Relaxed surfaces of FeMnF5 (Pnma)

Miller indices refer to the conventional cell with roughly a = 7.5 Å, b = 7.8 Å, c = 6.3 Å. A slab's termination, or an adsorbate's site, needn't be the most stable one. Unless it was free, the lattice is the bulk crystal's, which may come from another functional.

A (201) slab (80 F, 16 Fe and 16 Mn atoms), relaxed in r2SCAN+U:
112
Lattice="7.8136 0 0 0 14.7345 0 0 0 26.6708" pbc="T T F"
F 5.86 2.391 7.257
F 1.953 13.457 7.255
F 1.953 10.239 7.353
F 5.86 13.81 7.418
F 1.953 2.593 7.972
F 0.083 4.421 8.159
F 3.824 4.421 8.159
F 5.86 6.307 8.23
F 4.048 8.355 8.181
F 7.672 8.355 8.181
Fe 5.86 0.783 8.296
Fe 1.953 11.908 8.329
Mn 1.953 0.5 8.444
F 3.958 0.68 8.38
F 7.762 0.68 8.38
Mn 5.86 4.126 8.415
Fe 1.953 4.404 8.447
F 1.953 6.338 8.454
Mn 1.953 8.482 8.521
F 0.025 11.867 8.5
F 3.882 11.867 8.5
Fe 5.86 8.131 8.641
Mn 5.86 12.197 8.756
F 5.86 9.983 9.293
F 5.86 2.139 9.766
F 1.953 10.39 9.79
F 1.953 13.3 9.771
F 5.86 14.138 9.892
F 1.953 4.245 10.383
F 1.953 1.206 10.476
F 5.86 4.616 10.472
F 5.86 7.795 10.547
F 1.953 8.035 10.742
F 5.86 11.905 11.104
F 3.965 6.128 11.51
F 7.756 6.128 11.51
Fe 1.953 9.859 11.641
Mn 5.86 9.855 11.563
Fe 1.953 2.647 11.729
Mn 1.953 6.088 11.682
Fe 5.86 6.138 11.692
F 0.056 9.653 11.687
F 3.851 9.653 11.687
Mn 5.86 2.747 11.775
F 0.068 2.787 11.782
F 3.839 2.787 11.782
Mn 1.953 13.754 11.801
F 3.961 13.822 11.835
Fe 5.86 13.751 11.781
F 7.759 13.822 11.835
F 1.953 11.677 12.219
F 5.86 0.794 12.574
F 1.953 1.155 13.006
F 1.953 4.19 12.982
F 5.86 4.7 13.031
F 5.86 7.422 13.1
F 1.953 6.875 13.571
F 1.953 9.597 13.64
F 5.86 10.107 13.689
F 5.86 13.143 13.665
F 1.953 13.503 14.096
F 5.86 2.62 14.452
F 0.054 0.475 14.836
F 3.852 0.475 14.836
Fe 1.953 0.546 14.89
Mn 5.86 0.543 14.87
Mn 1.953 11.55 14.896
F 3.975 11.51 14.889
F 7.746 11.51 14.889
Fe 5.86 11.65 14.941
Fe 5.86 4.438 15.029
F 3.963 4.644 14.984
F 7.758 4.644 14.984
Fe 1.953 8.159 14.979
Mn 5.86 8.209 14.989
Mn 1.953 4.442 15.107
F 0.058 8.17 15.161
F 3.849 8.17 15.161
F 1.953 2.392 15.567
F 5.86 6.262 15.929
F 1.953 6.502 16.124
F 1.953 9.681 16.198
F 5.86 13.091 16.194
F 5.86 10.052 16.288
F 1.953 0.159 16.779
F 5.86 0.997 16.899
F 5.86 3.907 16.881
F 1.953 12.159 16.905
F 1.953 4.314 17.378
Mn 1.953 2.1 17.915
Fe 1.953 6.166 18.03
Mn 5.86 5.815 18.15
F 3.931 2.43 18.171
F 7.789 2.43 18.171
F 5.86 7.959 18.217
Fe 5.86 9.893 18.223
Mn 5.86 13.797 18.227
Fe 5.86 2.389 18.342
Mn 1.953 10.172 18.255
F 0.051 13.617 18.291
F 3.856 13.617 18.291
F 1.953 7.991 18.441
Fe 1.953 13.514 18.374
F 0.141 5.942 18.49
F 3.765 5.942 18.49
F 3.989 9.877 18.512
F 7.731 9.877 18.512
F 5.86 11.705 18.699
F 1.953 0.487 19.253
F 5.86 4.058 19.318
F 5.86 0.84 19.416
F 1.953 11.906 19.414

A (100) slab (40 F, 8 Fe and 8 Mn atoms), relaxed in r2SCAN+U:
56
Lattice="6.3486 0 0 0 7.8136 0 0 0 27.8292" pbc="T T F"
F 4.618 0.094 7.015
F 4.618 3.812 7.015
F 2.653 1.953 7.233
F 2.429 5.86 7.309
Fe 4.498 1.953 7.499
Mn 4.453 5.86 7.524
F 6.295 1.953 7.989
F 6.211 5.86 8.514
Mn 1.662 1.953 9.115
Fe 1.696 5.86 9.088
F 1.797 3.971 9.273
F 1.797 7.749 9.273
F 3.992 1.953 9.374
F 3.665 5.86 9.528
F 0.508 1.953 10.897
F 5.028 0.068 10.996
F 5.028 3.838 10.996
F 0.908 5.86 10.985
Fe 4.893 1.953 11.183
Mn 5.005 5.86 11.17
F 3.115 1.953 11.825
F 3.332 5.86 12.399
Fe 1.5 5.86 12.907
Mn 1.398 1.953 12.972
F 5.504 1.953 13.077
F 1.367 3.975 13.053
F 1.367 7.745 13.053
F 5.889 5.86 13.173
F 2.715 1.953 14.656
F 4.542 0.069 14.776
F 4.542 3.838 14.776
F 2.33 5.86 14.752
Fe 4.675 1.953 14.923
Mn 4.573 5.86 14.857
F 0.157 1.953 15.43
F 6.29 5.86 16.004
Fe 1.719 5.86 16.646
Mn 1.831 1.953 16.659
F 4.082 1.953 16.844
F 1.854 3.975 16.833
F 1.854 7.745 16.833
F 3.682 5.86 16.932
F 0.491 1.953 18.301
F 0.817 5.86 18.455
F 4.971 0.065 18.557
F 4.971 3.842 18.557
Fe 4.87 1.953 18.741
Mn 4.837 5.86 18.714
F 3.037 1.953 19.315
F 3.121 5.86 19.84
Mn 1.278 1.953 20.305
Fe 1.324 5.86 20.33
F 5.604 1.953 20.52
F 5.827 5.86 20.596
F 1.443 4.001 20.814
F 1.443 7.719 20.814

A (011) slab (60 F, 12 Fe and 12 Mn atoms), relaxed in r2SCAN+U with the first 32 atoms held:
84
Lattice="7.4758 0 0 0 10.0676 0 0 0 29.3833" pbc="T T F"
Mn 6.58 4.708 12.067
Mn 4.634 9.742 12.067
Mn 2.842 4.447 12.389
Mn 0.896 9.481 12.389
F 4.906 3.879 13.088
F 6.308 8.913 13.088
F 4.76 1.256 13.317
F 6.453 6.29 13.317
F 0.361 3.656 13.362
F 3.377 8.69 13.362
F 1.022 0.96 13.682
F 2.715 5.994 13.682
F 2.748 3.016 14.15
F 0.99 8.05 14.15
Fe 4.663 2.644 14.607
Fe 6.551 7.678 14.607
Fe 0.925 2.508 14.776
Fe 2.813 7.541 14.776
F 6.486 2.136 15.233
F 4.728 7.17 15.233
F 4.76 4.192 15.702
F 6.453 9.226 15.702
F 4.098 1.496 16.021
F 7.115 6.529 16.021
F 1.022 3.896 16.067
F 2.715 8.929 16.067
F 1.168 1.273 16.295
F 2.57 6.307 16.295
Mn 6.58 0.705 16.994
Mn 4.634 5.739 16.994
Mn 2.842 0.444 17.316
Mn 0.896 5.477 17.316
F 6.634 0.698 8.217
F 4.58 5.732 8.217
F 3.142 2.223 8.252
F 0.595 7.257 8.252
F 5.603 3.216 8.802
F 5.611 8.249 8.802
Mn 3.735 4.044 8.924
F 1.839 4.839 8.926
Mn 0.003 9.078 8.924
F 1.899 9.872 8.926
Fe 6.386 1.796 9.733
F 0.84 2.149 9.712
Fe 4.828 6.83 9.733
F 2.898 7.183 9.712
Fe 2.59 1.321 9.794
Fe 1.148 6.355 9.794
F 4.584 0.895 10.178
F 6.63 5.929 10.178
F 6.971 0.195 10.855
F 3.009 2.965 10.861
F 4.243 5.229 10.855
F 0.729 7.999 10.861
F 6.354 2.867 11.27
F 4.859 7.9 11.27
F 2.525 0.28 11.458
F 1.213 5.314 11.458
F 6.263 4.872 17.925
F 4.951 9.906 17.925
F 2.616 2.285 18.113
F 1.121 7.319 18.113
F 6.747 2.187 18.523
F 3.233 4.957 18.529
F 4.467 7.221 18.523
F 0.505 9.991 18.529
F 0.846 4.257 19.206
F 2.892 9.29 19.206
Fe 6.327 3.831 19.589
Fe 4.886 8.865 19.589
F 4.578 3.003 19.672
Fe 2.648 3.356 19.651
F 6.635 8.037 19.672
Fe 1.09 8.389 19.651
F 5.577 0.313 20.457
Mn 7.473 1.108 20.459
F 5.637 5.347 20.457
Mn 3.74 6.141 20.459
F 1.865 1.936 20.581
F 1.873 6.97 20.581
F 6.88 2.929 21.131
F 4.333 7.963 21.131
F 2.896 4.454 21.166
F 0.842 9.488 21.166
